Relaxed structures from a DFT study of interstitial Si in HfZrO4 (P21)

They can include metastable forms and reference structures, such as a clean host or a free molecule. Learned potentials proposed many of the starting structures, and made any amorphous part.

A periodic cell (Hf16O64SiZr16, charge +2), relaxed in r2SCAN:
97
Lattice="-0.0046 0 10.5321 10.0993 0 5.2652 -0.0023 10.1551 5.266" pbc="T T T"
O 2.194 0.833 1.878
Zr 1.19 2.594 2.483
Zr 3.871 0.068 2.759
O 2.891 3.226 3.417
O 0.233 1.298 3.856
O 5.231 1.288 3.853
O 0.217 6.345 3.869
O 0.216 3.831 4.079
O 2.882 0.689 4.577
O 7.905 0.729 4.551
O 2.822 5.858 4.648
Hf 3.872 2.487 5.163
Hf 1.173 0.012 5.433
Hf 1.137 5.068 5.502
O 2.184 3.275 5.976
O 7.272 3.278 5.961
O 2.209 8.4 6.003
O 4.888 1.223 6.463
O 9.931 1.3 6.465
O 4.856 6.36 6.51
O 4.868 3.79 6.671
O 7.253 0.649 7.161
O 2.165 0.713 7.173
O 7.203 5.781 7.233
O 2.151 5.772 7.258
Zr 1.173 2.529 7.717
Zr 6.303 2.497 7.682
Zr 1.182 7.617 7.737
Zr 6.22 7.629 7.752
Zr 8.964 0.033 8.059
Zr 3.893 4.995 8.129
Zr 8.907 5.077 8.114
O 2.935 3.181 8.54
O 8.049 3.188 8.568
O 7.953 8.321 8.61
O 2.87 8.387 8.614
O 5.253 1.216 9.089
O 0.178 1.264 9.123
O 0.073 6.364 9.101
O 5.522 3.682 9.19
O 5.168 6.378 9.171
O 0.128 3.796 9.287
O 0.188 8.894 9.331
O 5.265 8.93 9.296
O 2.85 0.748 9.799
O 7.928 0.729 9.828
O 7.888 5.813 9.839
O 2.605 5.978 9.911
Hf 3.991 2.534 10.223
Hf 3.861 7.791 10.326
Hf 8.921 2.541 10.359
Hf 8.931 7.629 10.353
Hf 6.192 5.034 10.631
Hf 0.823 5.114 10.63
Hf 1.187 0.022 10.699
Hf 6.237 0.009 10.688
Hf 6.252 10.135 10.694
Si 3.437 4.959 11.027
O 2.284 3.5 11.114
O 7.226 3.287 11.231
O 7.235 8.311 11.227
O 2.193 8.383 11.288
O 4.881 1.304 11.696
O 9.911 1.28 11.726
O 4.584 6.237 11.667
O 9.868 6.351 11.74
O 9.889 3.813 11.933
O 4.872 8.837 11.917
O 9.917 8.896 11.923
O 4.769 3.846 12.029
O 2.313 5.548 12.335
O 7.208 0.721 12.449
O 7.07 5.782 12.447
Zr 6.218 2.535 13.008
Zr 6.259 7.646 13.026
Zr 1.161 7.678 13.036
Zr 8.909 0.011 13.309
Zr 8.811 5.08 13.279
Zr 3.852 10.132 13.327
Zr 3.902 5.066 13.685
O 7.906 3.242 13.867
O 2.901 8.277 13.895
O 7.921 8.338 13.88
O 5.278 6.374 14.485
O 0.22 8.892 14.576
O 5.239 8.885 14.602
O 5.248 3.802 14.677
O 7.912 5.8 15.123
Hf 8.897 2.496 15.606
Hf 8.889 7.662 15.63
Hf 3.901 7.668 15.701
Hf 6.243 5.089 16.042
O 7.227 8.357 16.509
O 9.878 6.404 17.057
O 9.904 3.83 17.173
O 4.862 8.912 17.205
O 9.913 8.906 17.196

A periodic cell (Hf16O64SiZr16, charge +4), relaxed in r2SCAN:
97
Lattice="-0.0046 0 10.5321 10.0993 0 5.2652 -0.0023 10.1551 5.266" pbc="T T T"
O 2.425 1.066 1.92
Zr 0.965 2.558 2.564
O 2.858 3.25 3.212
O 0.13 1.246 3.883
O 0.169 6.328 3.902
O 0.174 3.809 4.079
O 2.784 0.657 4.532
O 2.848 5.848 4.614
Hf 3.846 2.475 5.084
Hf 1.188 5.063 5.465
O 2.157 3.276 5.868
O 7.344 3.376 5.998
O 5.046 1.224 6.088
O 2.401 8.668 6.283
O 9.988 1.27 6.48
O 4.88 6.383 6.541
O 4.867 3.785 6.711
O 7.332 0.71 7.122
O 2.206 0.855 7.107
O 2.195 5.872 7.16
O 7.252 5.883 7.205
Zr 6.3 2.509 7.618
Zr 1.086 2.55 7.679
Zr 1.12 7.568 7.782
Zr 6.286 7.66 7.777
Zr 8.894 5.086 8.072
Zr 3.916 5.175 8.061
Zr 3.639 9.792 8.073
O 2.752 3.429 8.454
O 7.958 3.25 8.599
O 5.093 1.19 8.734
O 2.815 8.133 8.817
O 7.893 8.432 8.765
O 0.1 1.254 9.11
O 0.237 6.322 9.211
O 5.291 6.404 9.209
O 5.271 3.799 9.3
O 0.256 3.79 9.377
O 0.219 8.864 9.394
O 5.174 8.99 9.372
O 2.728 0.686 9.628
O 7.806 0.798 9.787
Hf 3.82 2.415 9.769
O 2.93 5.77 9.897
O 7.899 5.799 9.859
Hf 8.872 2.548 10.369
Hf 8.977 7.575 10.399
Hf 3.935 7.564 10.484
Hf 1.165 0.009 10.678
Hf 6.197 0.012 10.677
Hf 1.238 5.085 10.706
Hf 6.243 5.051 10.718
Hf 6.399 9.979 10.743
Hf 1.166 10.147 10.753
O 2.541 3.135 11.275
O 7.212 3.27 11.273
O 4.739 1.449 11.364
O 7.35 8.278 11.351
O 2.379 8.511 11.469
O 9.84 1.252 11.725
O 4.883 6.27 11.825
O 9.916 6.349 11.796
O 9.878 3.821 11.934
O 5 8.785 11.996
O 9.968 8.887 11.95
O 4.822 3.71 12.197
O 7.133 0.726 12.44
Si 3.677 2.376 12.465
O 7.215 5.725 12.496
O 2.2 5.79 12.466
Zr 1.168 7.564 13.047
Zr 6.433 2.544 13.075
Zr 6.314 7.548 13.11
Zr 3.726 9.919 13.166
Zr 8.944 5.118 13.392
Zr 3.907 5.202 13.436
Zr 8.91 10.103 13.374
O 4.643 1.563 13.73
O 8.023 3.33 13.935
O 2.849 8.245 14.03
O 7.978 8.327 13.95
O 5.256 6.372 14.512
O 0.22 8.881 14.65
O 5.234 3.798 14.708
O 5.217 8.879 14.658
O 7.718 0.928 14.969
O 7.891 5.87 15.116
Hf 8.959 2.558 15.638
Hf 8.934 7.606 15.712
Hf 3.905 7.652 15.728
Hf 6.221 5.08 16.01
O 7.311 8.451 16.57
O 9.957 6.333 17.026
O 9.993 3.82 17.187
O 4.948 8.929 17.252
O 9.955 8.86 17.271
Zr 8.88 10.153 18.577

A periodic cell (Hf16O64SiZr16), relaxed in r2SCAN:
97
Lattice="-0.0046 0 10.5321 10.0993 0 5.2652 -0.0023 10.1551 5.266" pbc="T T T"
O 1.947 0.341 2.018
Zr 1.121 2.447 2.398
Zr 3.873 0.014 2.858
O 2.74 3.627 3.377
O 0.208 6.335 3.845
O 0.167 1.28 3.892
O 5.484 1.165 4.047
O 0.163 3.803 4.054
O 8.008 0.685 4.605
O 2.873 0.78 4.591
O 2.874 5.921 4.605
Hf 3.975 2.513 5.099
Hf 1.175 0.018 5.434
Hf 1.206 5.055 5.407
O 2.236 3.262 5.928
O 2.169 8.288 5.916
O 7.255 3.26 5.965
O 4.857 1.266 6.501
O 9.879 1.267 6.469
O 4.863 6.372 6.488
O 4.904 3.821 6.686
O 2.143 0.691 7.202
O 7.22 0.69 7.217
O 2.154 5.765 7.191
O 7.223 5.794 7.209
Zr 6.237 2.545 7.745
Zr 1.166 2.553 7.693
Zr 6.242 7.642 7.75
Zr 1.202 7.654 7.708
Zr 8.948 5.076 8.049
Zr 8.95 0.001 8.069
Zr 3.879 5.103 8.052
O 2.901 3.228 8.527
O 7.919 3.263 8.63
O 2.914 8.28 8.621
O 7.964 8.312 8.609
O 0.218 1.291 9.13
O 5.208 1.278 9.1
O 5.261 6.342 9.137
O 0.194 6.379 9.118
O 0.192 3.846 9.267
O 0.205 8.9 9.327
O 5.236 8.865 9.343
O 5.223 3.815 9.372
O 7.897 0.758 9.826
O 2.869 5.803 9.818
O 7.912 5.796 9.84
O 2.854 0.677 9.853
Hf 3.788 2.499 10.224
Hf 8.963 7.598 10.348
Hf 8.902 2.561 10.367
Hf 3.882 7.596 10.36
Hf 6.252 0.007 10.693
Hf 1.168 5.102 10.666
Hf 6.274 5.08 10.684
Hf 6.291 10.12 10.744
O 2.05 3.289 11.051
O 7.269 8.286 11.224
O 2.226 8.399 11.223
O 7.18 3.278 11.267
O 4.916 1.305 11.688
O 9.9 1.283 11.731
O 4.887 6.33 11.746
O 9.924 6.329 11.714
O 9.907 3.809 11.897
O 4.902 8.872 11.94
O 9.86 8.853 11.892
O 4.589 3.744 12.028
O 2.193 5.875 12.396
O 7.239 0.677 12.472
O 7.199 5.764 12.472
Si 3.645 2.584 12.905
Zr 1.194 7.646 12.977
Zr 6.288 7.641 12.999
Zr 6.265 2.463 13.093
Zr 8.949 0.008 13.348
Zr 8.942 5.097 13.323
Zr 3.874 10.14 13.297
Zr 3.875 5.366 13.415
O 2.958 8.268 13.842
O 7.957 3.257 13.901
O 7.966 8.333 13.884
O 5.304 6.445 14.466
O 5.241 3.902 14.615
O 0.223 8.871 14.566
O 5.268 8.938 14.593
O 7.932 5.816 15.106
Hf 8.943 2.558 15.61
Hf 8.94 7.623 15.634
Hf 3.915 7.694 15.675
Hf 6.257 5.098 15.996
Hf 1.15 10.109 15.973
O 7.247 8.35 16.493
O 9.909 6.365 17.003
O 9.881 3.817 17.159
O 4.866 8.923 17.211
O 9.926 8.9 17.18

A periodic cell (Hf16O64SiZr16, charge -2), relaxed in r2SCAN:
97
Lattice="-0.0046 0 10.5321 10.0993 0 5.2652 -0.0023 10.1551 5.266" pbc="T T T"
O 1.917 0.327 2.006
Zr 1.059 2.451 2.383
O 2.573 3.581 3.567
O 0.228 6.328 3.81
O 0.185 1.254 3.891
O 5.457 1.202 4.031
O 0.099 3.811 4.06
O 7.978 0.68 4.595
O 2.897 0.635 4.702
Hf 3.928 2.464 5.093
Hf 1.248 5.014 5.358
O 2.168 8.284 5.894
O 2.227 3.224 6.004
O 7.225 3.254 5.959
O 4.863 6.367 6.448
O 4.84 1.288 6.541
O 9.833 1.254 6.456
O 4.876 3.826 6.659
O 2.12 0.671 7.244
O 7.193 0.681 7.22
O 2.158 5.757 7.159
O 7.204 5.791 7.188
Zr 1.178 2.555 7.739
Zr 6.212 2.568 7.749
Zr 1.185 7.635 7.671
Zr 6.225 7.642 7.719
Zr 3.869 5.088 8.034
Zr 8.93 5.079 8.04
Zr 3.868 0.044 8.091
Zr 3.841 10.138 8.143
O 2.908 3.245 8.579
O 7.927 3.231 8.591
O 2.883 8.24 8.604
O 7.941 8.321 8.585
O 0.183 1.286 9.135
O 0.169 6.367 9.072
O 5.238 6.361 9.102
O 5.225 1.304 9.178
O 0.142 3.847 9.249
O 5.259 3.84 9.278
O 0.187 8.883 9.326
O 5.229 8.869 9.34
O 7.903 0.722 9.827
O 2.865 5.79 9.813
O 7.963 5.827 9.786
O 2.845 0.753 9.895
Hf 8.948 7.596 10.333
Hf 8.91 2.544 10.369
Hf 3.821 2.604 10.382
Hf 3.859 7.617 10.356
Hf 1.143 5.099 10.642
Hf 6.249 5.147 10.625
Hf 6.225 0.017 10.708
Hf 1.147 10.143 10.724
Hf 6.254 10.146 10.735
O 1.959 3.296 10.999
O 7.295 3.304 11.229
O 2.177 8.337 11.214
O 7.247 8.313 11.197
O 4.86 1.264 11.741
O 9.892 1.272 11.744
O 9.948 6.314 11.659
O 4.881 6.429 11.705
O 5.059 4.005 11.773
O 9.938 3.797 11.91
O 9.848 8.839 11.89
O 4.86 8.928 11.94
O 2.186 5.811 12.387
O 7.233 5.837 12.411
O 7.212 0.714 12.451
Si 3.501 2.496 13.029
Zr 6.168 2.574 13.007
Zr 1.202 7.62 12.983
Zr 6.23 7.65 12.973
Zr 8.91 0.018 13.336
Zr 3.897 5.112 13.297
Zr 8.916 5.081 13.264
Zr 8.921 10.145 13.331
O 7.905 3.271 13.886
O 7.943 8.324 13.864
O 2.906 8.354 13.851
O 5.274 6.378 14.383
O 5.245 3.863 14.642
O 0.197 8.87 14.566
O 5.254 8.923 14.585
O 7.913 5.813 15.083
O 2.872 5.912 15.085
Hf 8.9 2.563 15.588
Hf 3.89 7.64 15.609
Hf 8.92 7.611 15.607
Hf 6.233 5.094 15.963
Hf 1.152 10.117 15.96
O 7.241 8.352 16.478
O 9.892 6.361 16.978
O 9.829 3.823 17.13
O 4.854 8.9 17.194
O 9.909 8.884 17.193

A periodic cell (Hf16O64SiZr16, charge -4), relaxed in r2SCAN:
97
Lattice="-0.0046 0 10.5321 10.0993 0 5.2652 -0.0023 10.1551 5.266" pbc="T T T"
O 1.949 0.514 2.033
Zr 1.133 2.556 2.466
Zr 3.826 0.077 2.777
O 2.741 3.427 3.578
O 5.175 1.352 3.839
O 0.182 6.394 3.844
O 0.171 1.317 3.895
O 0.143 3.855 4.126
O 7.828 0.768 4.548
O 2.815 5.91 4.534
O 2.812 0.837 4.59
Hf 3.888 2.628 5.11
Hf 1.133 0.024 5.415
Hf 6.205 0.03 5.423
Hf 1.167 5.123 5.448
O 2.132 8.378 5.901
O 7.201 3.274 5.959
O 2.337 3.48 6.17
O 4.954 6.481 6.314
O 4.881 1.294 6.408
O 9.695 1.227 6.562
O 4.876 3.887 6.602
O 2.152 5.974 7.107
O 2.077 0.504 7.199
O 7.144 0.691 7.202
O 7.159 5.756 7.215
Zr 6.183 2.606 7.703
Zr 6.137 7.577 7.733
Zr 1.19 7.731 7.657
Zr 1.314 2.486 7.879
Zr 3.368 4.57 8.035
Zr 8.874 0.048 8.08
Zr 3.868 0.119 8.071
Zr 8.885 5.118 8.088
O 3.483 2.377 8.243
O 7.91 8.312 8.592
O 2.871 8.427 8.597
O 7.872 3.215 8.653
O 0.086 6.467 9.017
O 0.042 1.24 9.137
O 5.485 1.208 9.198
O 5.206 3.876 9.313
O 5.362 6.484 9.268
O 0.151 8.938 9.303
O 5.191 8.997 9.284
O 0.011 3.958 9.439
O 2.838 5.954 9.686
O 7.98 0.686 9.899
O 7.925 5.804 9.875
O 3.016 0.47 9.96
Hf 4.143 2.382 10.293
Hf 8.9 7.645 10.34
Hf 3.889 7.656 10.291
Hf 8.942 2.571 10.407
Si 1.719 3.087 10.514
Hf 1.138 5.48 10.596
Hf 1.125 0.102 10.71
Hf 6.177 5.148 10.688
O 2.107 8.261 11.148
O 7.27 3.305 11.243
O 7.191 8.361 11.197
O 9.926 1.306 11.734
O 4.765 6.383 11.73
O 9.876 6.374 11.689
O 4.975 1.23 11.766
O 2.866 2.725 11.807
O 4.807 8.932 11.904
O 9.843 8.902 11.881
O 9.936 3.832 11.966
O 5.005 3.89 11.974
O 2.099 5.799 12.413
O 7.18 5.85 12.444
O 7.242 0.747 12.453
Zr 6.258 2.588 13.02
Zr 1.17 7.698 13
Zr 6.157 7.658 12.976
Zr 8.893 0.008 13.311
Zr 3.809 5.088 13.315
Zr 8.899 5.096 13.279
O 2.904 8.321 13.792
O 7.908 3.291 13.896
O 7.871 8.362 13.856
O 5.176 6.357 14.314
O 5.219 3.855 14.581
O 0.18 8.917 14.581
O 5.246 8.888 14.574
O 7.853 5.888 15.084
Hf 3.834 7.68 15.596
Hf 8.868 7.674 15.588
Hf 8.925 2.568 15.699
Hf 6.19 5.133 15.954
Hf 6.275 10.114 15.986
O 7.241 8.363 16.521
O 9.771 6.451 17.023
O 4.816 8.924 17.202
O 9.883 8.934 17.17
O 9.718 3.815 17.335

A periodic cell (Hf16O64SiZr16, charge -4, atomic moments summing to 1.4 μB), relaxed in r2SCAN:
97
Lattice="-0.0046 0 10.5321 10.0993 0 5.2652 -0.0023 10.1551 5.266" pbc="T T T"
O 1.975 0.551 2.022
Zr 1.124 2.56 2.433
Zr 3.835 0.088 2.773
O 2.745 3.409 3.584
O 5.188 1.347 3.843
O 0.184 1.314 3.906
O 0.181 6.399 3.851
O 0.147 3.868 4.128
O 2.827 0.826 4.605
O 7.839 0.764 4.551
O 2.822 5.9 4.552
Hf 3.893 2.623 5.121
Hf 1.137 0.024 5.413
Hf 6.211 0.025 5.422
Hf 1.182 5.114 5.462
O 2.128 8.355 5.916
O 7.225 3.274 5.953
O 2.349 3.475 6.191
O 4.933 6.47 6.326
O 4.889 1.291 6.412
O 9.678 1.218 6.57
O 4.905 3.882 6.614
O 2.066 0.511 7.215
O 7.146 0.666 7.203
O 7.157 5.759 7.212
O 2.115 5.909 7.173
Zr 6.227 2.59 7.696
Zr 6.13 7.573 7.736
Zr 1.199 7.691 7.684
Zr 1.317 2.461 7.862
Zr 8.883 0.042 8.09
Zr 3.877 0.108 8.069
Zr 3.488 4.593 8.117
Zr 8.887 5.122 8.093
O 3.456 2.387 8.217
O 7.929 3.193 8.637
O 7.903 8.318 8.592
O 2.867 8.449 8.591
O 0.053 6.462 9.034
O 0.054 1.235 9.127
O 5.463 1.201 9.177
O 5.26 6.421 9.202
O 5.331 3.834 9.276
O 0.151 8.932 9.312
O 5.205 8.975 9.284
O 0.045 3.947 9.374
O 2.768 6.017 9.711
O 7.975 0.694 9.905
O 7.898 5.831 9.858
O 3.008 0.451 9.952
Hf 4.09 2.416 10.239
Hf 8.905 7.646 10.347
Hf 3.866 7.663 10.294
Hf 8.953 2.574 10.405
Si 1.688 3.097 10.489
Hf 1.102 5.464 10.623
Hf 1.128 0.094 10.722
Hf 6.172 5.148 10.679
O 2.106 8.293 11.158
O 7.19 8.354 11.196
O 7.301 3.339 11.251
O 4.77 6.395 11.712
O 9.866 6.361 11.685
O 4.955 1.259 11.752
O 9.937 1.316 11.755
O 2.85 2.803 11.78
O 4.805 8.935 11.905
O 9.857 8.891 11.899
O 9.968 3.822 11.975
O 5.016 3.914 11.975
O 7.236 0.758 12.446
O 2.093 5.814 12.422
O 7.176 5.854 12.438
Zr 6.25 2.595 13.006
Zr 1.159 7.708 13.007
Zr 6.155 7.655 12.973
Zr 8.878 0.007 13.315
Zr 3.798 5.075 13.314
Zr 8.886 5.088 13.267
O 2.904 8.31 13.793
O 7.908 3.285 13.897
O 7.866 8.362 13.861
O 5.171 6.352 14.312
O 5.219 3.849 14.584
O 0.175 8.92 14.587
O 5.245 8.884 14.572
O 7.848 5.879 15.083
Hf 3.834 7.68 15.596
Hf 8.852 7.676 15.591
Hf 8.949 2.569 15.688
Hf 6.188 5.129 15.955
Hf 6.255 10.131 15.981
O 7.22 8.364 16.522
O 9.755 6.466 17.044
O 4.816 8.929 17.2
O 9.873 8.943 17.169
O 9.722 3.854 17.298

A periodic cell (Hf16O64SiZr16, charge -3, atomic moments summing to 0.7 μB), relaxed in r2SCAN:
97
Lattice="-0.0046 0 10.5321 10.0993 0 5.2652 -0.0023 10.1551 5.266" pbc="T T T"
O 1.954 0.519 2.034
Zr 1.123 2.56 2.468
Zr 3.825 0.069 2.775
O 2.73 3.421 3.593
O 5.176 1.346 3.838
O 0.181 6.392 3.847
O 0.173 1.314 3.895
O 0.141 3.854 4.127
O 7.83 0.778 4.549
O 2.818 5.909 4.543
O 2.815 0.831 4.595
Hf 3.892 2.616 5.104
Hf 1.136 0.014 5.408
Hf 6.204 0.03 5.42
Hf 1.166 5.125 5.436
O 2.132 8.366 5.909
O 7.218 3.278 5.955
O 2.357 3.497 6.2
O 4.916 6.454 6.343
O 4.88 1.297 6.415
O 9.694 1.228 6.556
O 4.896 3.886 6.609
O 2.132 5.927 7.141
O 2.075 0.52 7.205
O 7.141 0.691 7.204
O 7.157 5.763 7.208
Zr 6.214 2.596 7.7
Zr 6.131 7.576 7.736
Zr 1.181 7.725 7.668
Zr 1.301 2.456 7.846
Zr 3.451 4.604 8.007
Zr 8.875 0.046 8.078
Zr 3.876 0.115 8.072
Zr 8.882 5.126 8.086
O 3.45 2.424 8.238
O 7.902 8.316 8.596
O 2.867 8.417 8.597
O 7.886 3.219 8.651
O 0.094 6.462 9.035
O 0.048 1.238 9.113
O 5.465 1.218 9.19
O 5.318 6.453 9.237
O 5.202 3.877 9.306
O 0.151 8.935 9.301
O 5.192 8.986 9.286
O 0.059 3.954 9.385
O 2.832 5.93 9.694
O 7.978 0.696 9.9
O 7.914 5.815 9.869
O 3.004 0.485 9.95
Hf 4.126 2.395 10.297
Hf 3.883 7.649 10.294
Hf 8.896 7.644 10.346
Hf 8.94 2.572 10.409
Si 1.693 3.082 10.502
Hf 1.134 5.455 10.616
Hf 1.123 0.092 10.713
Hf 6.176 5.15 10.689
O 2.102 8.256 11.147
O 7.276 3.321 11.244
O 7.189 8.365 11.199
O 9.947 1.319 11.743
O 4.769 6.385 11.731
O 9.877 6.37 11.69
O 4.966 1.234 11.76
O 2.844 2.744 11.805
O 4.802 8.933 11.903
O 9.844 8.9 11.888
O 9.967 3.826 11.974
O 5.001 3.888 11.975
O 7.242 0.757 12.446
O 2.103 5.796 12.42
O 7.179 5.854 12.441
Zr 6.261 2.589 13.02
Zr 1.166 7.7 13.009
Zr 6.159 7.662 12.976
Zr 3.812 5.088 13.323
Zr 8.895 5.101 13.274
O 2.903 8.326 13.796
O 7.916 3.298 13.895
O 7.87 8.364 13.862
O 5.184 6.36 14.328
O 5.219 3.851 14.586
O 0.174 8.916 14.586
O 5.244 8.895 14.571
O 7.864 5.881 15.082
Hf 3.838 7.681 15.598
Hf 8.863 7.675 15.592
Hf 8.94 2.574 15.685
Hf 6.198 5.138 15.952
Hf 6.271 10.119 15.981
O 7.23 8.36 16.523
O 9.774 6.457 17.03
O 4.816 8.92 17.198
O 9.882 8.94 17.168
O 9.734 3.84 17.318
Zr 8.876 10.153 18.578

A periodic cell (Hf16O64SiZr16, charge -1, atomic moments summing to 0.7 μB), relaxed in r2SCAN:
97
Lattice="-0.0046 0 10.5321 10.0993 0 5.2652 -0.0023 10.1551 5.266" pbc="T T T"
O 2.275 1.062 1.931
Zr 1.17 2.804 2.402
O 2.869 3.33 3.401
O 0.428 1.262 3.807
O 5.292 1.287 3.916
O 0.161 6.341 3.856
O 0.166 3.815 4.056
O 7.912 0.711 4.566
O 2.847 5.836 4.575
O 3.062 0.769 4.803
Hf 3.905 2.575 5.14
Hf 1.181 5.05 5.44
Hf 6.21 0.032 5.454
O 2.165 8.313 5.884
O 2.187 3.253 5.977
O 7.226 3.286 5.955
O 9.909 1.372 6.44
O 4.85 6.361 6.476
O 4.869 1.322 6.55
O 4.87 3.846 6.686
O 7.191 0.746 7.147
O 2.15 5.701 7.179
O 7.189 5.803 7.184
O 2.156 0.683 7.279
Zr 1.179 2.548 7.747
Zr 6.222 2.555 7.744
Zr 1.19 7.598 7.658
Zr 6.193 7.634 7.727
Zr 3.886 0.018 8.109
Zr 3.86 5.106 8.1
Zr 8.871 5.107 8.064
Zr 3.848 10.041 8.2
Si 1.325 10.143 8.186
O 3.109 7.946 8.523
O 2.908 3.211 8.61
O 7.963 3.231 8.589
O 7.933 8.304 8.58
O 0.157 1.275 9.117
O 0.191 6.357 9.132
O 5.243 1.27 9.173
O 5.301 6.313 9.176
O 0.196 3.82 9.313
O 5.266 8.883 9.343
O 5.233 3.787 9.356
O 0.143 8.892 9.364
O 7.954 0.736 9.81
O 7.89 5.747 9.841
O 2.822 0.701 9.896
O 2.894 5.735 9.89
Hf 8.869 7.585 10.313
Hf 3.847 2.508 10.403
Hf 8.901 2.524 10.367
Hf 3.906 7.56 10.365
Hf 6.234 0.025 10.711
Hf 6.204 5.049 10.72
Hf 1.137 5.141 10.664
Hf 1.291 10.115 10.802
O 7.252 3.25 11.22
O 2.18 3.368 11.203
O 2.206 8.289 11.206
O 7.152 8.305 11.197
O 4.885 1.274 11.747
O 9.934 1.266 11.699
O 9.907 6.304 11.713
O 9.677 8.774 11.737
O 4.838 6.331 11.77
O 9.9 3.789 11.928
O 4.839 8.913 11.937
O 4.851 3.798 11.954
O 7.232 0.712 12.442
O 2.102 5.736 12.486
O 7.192 5.763 12.459
Zr 6.203 2.524 13.015
Zr 1.177 7.611 13.028
Zr 6.205 7.626 12.981
Zr 8.873 10.07 13.245
Zr 8.932 0.008 13.314
Zr 8.917 5.088 13.315
Zr 3.859 5.101 13.357
O 7.935 3.242 13.85
O 2.925 8.294 13.844
O 7.921 8.255 13.859
O 5.234 6.361 14.418
O 5.252 3.835 14.589
O 0.199 8.886 14.555
O 5.261 8.9 14.595
O 7.912 5.797 15.109
Hf 8.899 2.552 15.604
Hf 3.886 7.632 15.629
Hf 8.904 7.62 15.635
Hf 6.217 5.088 15.966
Hf 1.081 10.097 16.013
O 7.245 8.365 16.503
O 9.887 6.395 17.006
O 9.848 3.905 17.135
O 4.86 8.903 17.18
O 9.945 8.889 17.218

A periodic cell (Hf16O64SiZr16, charge +1, atomic moments summing to 0.7 μB), relaxed in r2SCAN:
97
Lattice="-0.0046 0 10.5321 10.0993 0 5.2652 -0.0023 10.1551 5.266" pbc="T T T"
O 1.978 0.417 1.991
Zr 1.023 2.397 2.571
Zr 3.854 0.075 2.831
O 2.741 3.66 3.364
O 0.201 6.317 3.848
O 0.107 1.208 3.952
O 5.405 1.212 3.984
O 0.141 3.781 4.12
O 7.971 0.724 4.581
O 2.825 0.817 4.574
O 2.872 5.925 4.627
Hf 3.935 2.536 5.097
Hf 1.197 5.064 5.429
O 2.227 3.279 5.948
O 2.174 8.32 5.923
O 7.298 3.298 5.966
O 4.851 1.273 6.45
O 9.852 1.265 6.499
O 4.865 6.38 6.497
O 4.895 3.82 6.667
O 2.138 0.701 7.181
O 7.206 0.681 7.182
O 2.158 5.783 7.199
O 7.229 5.796 7.209
Zr 1.153 2.538 7.697
Zr 6.279 2.547 7.684
Zr 1.204 7.66 7.712
Zr 6.23 7.653 7.757
Zr 3.882 5.122 8.04
Zr 8.938 5.056 8.057
O 7.963 3.226 8.6
O 2.869 3.264 8.568
O 2.896 8.298 8.63
O 7.954 8.326 8.617
O 5.235 1.245 9.014
O 0.21 1.279 9.144
O 5.251 6.349 9.144
O 0.221 6.354 9.153
O 0.263 3.809 9.344
O 5.29 3.812 9.303
O 0.196 8.871 9.326
O 5.235 8.883 9.327
O 2.861 0.657 9.769
O 7.856 0.752 9.821
O 2.885 5.768 9.842
O 7.906 5.793 9.835
Hf 3.932 2.439 10.048
Hf 3.878 7.612 10.345
Hf 8.866 2.539 10.402
Hf 8.959 7.6 10.353
Hf 6.256 5.098 10.697
Hf 1.148 5.153 10.682
Hf 1.16 10.15 10.708
Hf 6.262 10.135 10.696
O 7.273 8.309 11.224
O 2.225 8.397 11.239
O 7.167 3.284 11.255
O 2.431 2.976 11.394
O 4.85 1.312 11.621
O 9.917 6.332 11.731
O 9.88 1.275 11.755
O 4.891 6.364 11.753
O 9.905 3.804 11.944
O 4.901 8.875 11.902
O 9.874 8.863 11.894
O 4.68 3.805 12.043
O 2.186 5.859 12.389
O 7.199 0.701 12.467
O 7.211 5.766 12.472
Si 3.517 2.696 12.741
Zr 1.181 7.637 12.992
Zr 6.276 7.648 12.983
Zr 6.258 2.509 13.081
Zr 3.855 10.096 13.243
Zr 8.922 0.008 13.348
Zr 8.938 5.098 13.341
Zr 8.899 10.123 13.328
Zr 3.877 5.402 13.43
O 2.971 8.222 13.823
O 7.977 3.252 13.893
O 7.96 8.308 13.886
O 5.324 6.446 14.482
O 5.23 3.885 14.609
O 0.221 8.872 14.57
O 5.258 8.931 14.577
O 7.943 5.805 15.114
Hf 8.964 2.545 15.621
Hf 8.93 7.625 15.642
Hf 3.911 7.702 15.685
Hf 6.249 5.111 15.992
Hf 1.162 10.133 15.973
Hf 6.232 10.141 15.96
O 7.24 8.355 16.499
O 9.91 6.365 17.004
O 10.032 3.822 17.174
O 4.857 8.933 17.211
O 9.913 8.892 17.188
